Relaxed surfaces of CuAuHf2Zr2 (Cmmm)

Miller indices refer to the conventional cell with roughly a = 4.6 Å, b = 11.4 Å, c = 4.6 Å. A slab's termination, or an adsorbate's site, needn't be the most stable one. Unless it was free, the lattice is the bulk crystal's, which may come from another functional.

A (010) slab (6 Au, 6 Cu, 12 Hf and 12 Zr atoms), relaxed in r2SCAN:
36
Lattice="6.4373 0 0 0.0227 6.4372 0 0 0 32.3089" pbc="T T F"
Au 3.226 0.015 7.643
Cu 6.431 0.014 7.785
Zr 1.618 4.818 9.33
Hf 1.613 1.577 9.398
Zr 4.844 1.631 9.358
Hf 4.848 4.873 9.391
Zr 0.018 3.235 11.414
Hf 3.225 3.233 11.409
Hf 0.029 6.434 11.453
Zr 3.236 6.432 11.47
Au 4.841 1.659 13.229
Cu 1.613 1.654 13.277
Au 1.619 4.786 13.307
Cu 4.85 4.791 13.307
Zr 3.224 0.015 15.068
Hf 6.432 0.014 15.087
Hf 3.235 3.205 15.121
Zr 6.443 3.204 15.121
Hf 1.62 1.595 17.222
Zr 4.829 1.594 17.241
Zr 1.632 4.842 17.188
Hf 4.84 4.841 17.188
Au 0.019 3.26 19.002
Cu 3.225 3.256 19.001
Cu 0.025 6.393 19.032
Au 3.234 6.388 19.08
Zr 4.839 1.614 20.839
Hf 1.609 1.613 20.856
Zr 1.619 4.811 20.895
Hf 4.85 4.814 20.9
Hf 0.002 0.032 22.911
Hf 3.227 3.174 22.918
Zr 0.02 3.228 22.979
Zr 3.231 6.416 22.951
Cu 1.621 1.595 24.524
Au 4.827 1.594 24.666

A (010) slab (3 Au, 3 Cu, 6 Hf and 6 Zr atoms), relaxed in r2SCAN with the first 6 atoms held:
18
Lattice="4.5438 0 0 0 4.5598 0 0 0 30.4808" pbc="T T F"
Au 2.272 0 13.27
Cu 0 2.28 13.27
Hf 0 0 15.104
Zr 2.272 2.28 15.098
Zr 2.272 0 17.211
Hf 0 2.28 17.205
Au 2.272 2.28 7.605
Cu 0 0 7.747
Zr 2.272 0 9.301
Hf 0 2.28 9.322
Hf 0 0 11.407
Zr 2.272 2.28 11.445
Cu 0 0 19.017
Au 2.272 2.28 19.058
Zr 2.272 0 20.867
Hf 0 2.28 20.858
Hf 0 0 22.841
Zr 2.272 2.28 22.915

A (001) slab (3 Au, 3 Cu, 6 Hf and 6 Zr atoms), relaxed in r2SCAN with the first 6 atoms held:
18
Lattice="4.5598 0 0 -2.2799 5.7696 0 0 0 26.3596" pbc="T T F"
Cu 0 0 12.044
Hf 2.28 1.835 12.044
Hf 0 3.935 12.044
Au 2.28 0 14.316
Zr 0 1.828 14.316
Zr 2.28 3.941 14.316
Hf 2.28 1.75 7.555
Hf 0 4.02 7.555
Cu 0 0 7.67
Zr 0 1.85 9.739
Zr 2.28 3.92 9.739
Au 2.28 0 9.771
Cu 0 0 16.631
Hf 2.28 1.85 16.598
Hf 0 3.919 16.598
Au 2.28 0 18.716
Zr 0 1.752 18.774
Zr 2.28 4.018 18.774

A (110) slab (8 Au, 8 Cu, 16 Hf and 16 Zr atoms), relaxed in r2SCAN:
48
Lattice="4.5438 0 0 0 12.4076 0 0 0 31.963" pbc="T T F"
Cu 0 0.085 7.85
Zr 2.272 1.693 8.316
Zr 2.272 7.957 8.395
Au 2.272 11.38 8.855
Hf 0 3.747 9.193
Hf 0 9.99 9.281
Au 2.272 5.317 9.351
Hf 0 0.835 10.291
Hf 0 7.106 10.275
Zr 2.272 2.811 11.133
Zr 2.272 9.064 11.181
Cu 0 4.506 11.833
Cu 0 10.676 11.939
Zr 2.272 6.172 12.298
Zr 2.272 12.366 12.286
Hf 0 1.927 13.18
Hf 0 8.118 13.201
Au 2.272 3.758 13.925
Au 2.272 9.982 13.94
Hf 0 5.352 14.555
Hf 0 11.576 14.56
Zr 2.272 1.138 15.23
Zr 2.272 7.339 15.239
Cu 0 2.84 15.974
Cu 0 9.068 15.989
Zr 2.272 4.57 16.724
Zr 2.272 10.77 16.733
Hf 0 0.332 17.403
Hf 0 6.556 17.408
Au 2.272 1.926 18.023
Au 2.272 8.15 18.038
Hf 0 3.79 18.762
Hf 0 9.982 18.783
Zr 2.272 5.736 19.665
Zr 2.272 11.95 19.677
Cu 0 1.232 20.024
Cu 0 7.402 20.13
Zr 2.272 2.844 20.782
Zr 2.272 9.097 20.83
Hf 0 4.802 21.688
Hf 0 11.074 21.672
Au 2.272 6.591 22.612
Hf 0 1.918 22.682
Hf 0 8.161 22.77
Au 2.272 0.528 23.108
Zr 2.272 3.952 23.568
Zr 2.272 10.215 23.647
Cu 0 11.823 24.113

A (131) slab (5 Au, 5 Cu, 10 Hf and 10 Zr atoms), relaxed in r2SCAN:
30
Lattice="6.4373 0 0 -1.5923 7.5231 0 0 0 24.9956" pbc="T T F"
Zr 4.886 3.842 7.484
Hf 0.006 1.201 7.602
Zr 3.256 1.199 7.563
Hf 1.594 3.884 7.677
Au 0.036 6.3 7.709
Cu 3.246 6.317 7.808
Au 3.351 4.054 9.837
Cu -0.081 4.073 9.884
Hf 1.647 6.581 10.021
Zr 4.852 6.571 10.041
Zr 1.637 1.7 10.12
Hf 4.844 1.69 10.119
Zr 1.642 4.483 12.352
Hf 4.832 4.505 12.401
Au 0.011 2.066 12.498
Cu 3.23 2.066 12.498
Hf 0.035 7.149 12.595
Zr 3.226 7.171 12.643
Hf 1.616 2.441 14.876
Zr 4.822 2.431 14.875
Zr 0.015 5.083 14.955
Hf 3.221 5.073 14.974
Cu 0.103 0.058 15.112
Au 3.109 0.077 15.158
Cu 1.621 5.337 17.188
Hf 4.866 0.247 17.319
Au 4.832 5.355 17.287
Hf 0.016 2.93 17.394
Zr 3.204 2.932 17.432
Zr 1.574 0.289 17.511

A (100) slab (5 Au, 5 Cu, 10 Hf and 10 Zr atoms), relaxed in r2SCAN:
30
Lattice="4.5438 0 0 0 11.5393 0 0 0 24.1197" pbc="T T F"
Zr 2.272 1.817 7.503
Zr 2.272 9.722 7.503
Au 2.272 5.77 7.589
Cu 0 0 7.74
Hf 0 4.057 7.652
Hf 0 7.482 7.652
Au 2.272 0 9.66
Hf 0 1.842 9.759
Zr 2.272 3.927 9.791
Cu 0 5.77 9.838
Zr 2.272 7.612 9.791
Hf 0 9.698 9.759
Cu 0 0 12.06
Zr 2.272 1.786 12.06
Hf 0 3.91 12.06
Au 2.272 5.77 12.06
Hf 0 7.63 12.06
Zr 2.272 9.753 12.06
Zr 2.272 3.927 14.328
Cu 0 5.77 14.282
Zr 2.272 7.612 14.328
Hf 0 1.842 14.361
Hf 0 9.698 14.361
Au 2.272 0 14.46
Cu 0 0 16.38
Hf 0 4.057 16.468
Au 2.272 5.77 16.531
Hf 0 7.482 16.468
Zr 2.272 1.817 16.616
Zr 2.272 9.722 16.616
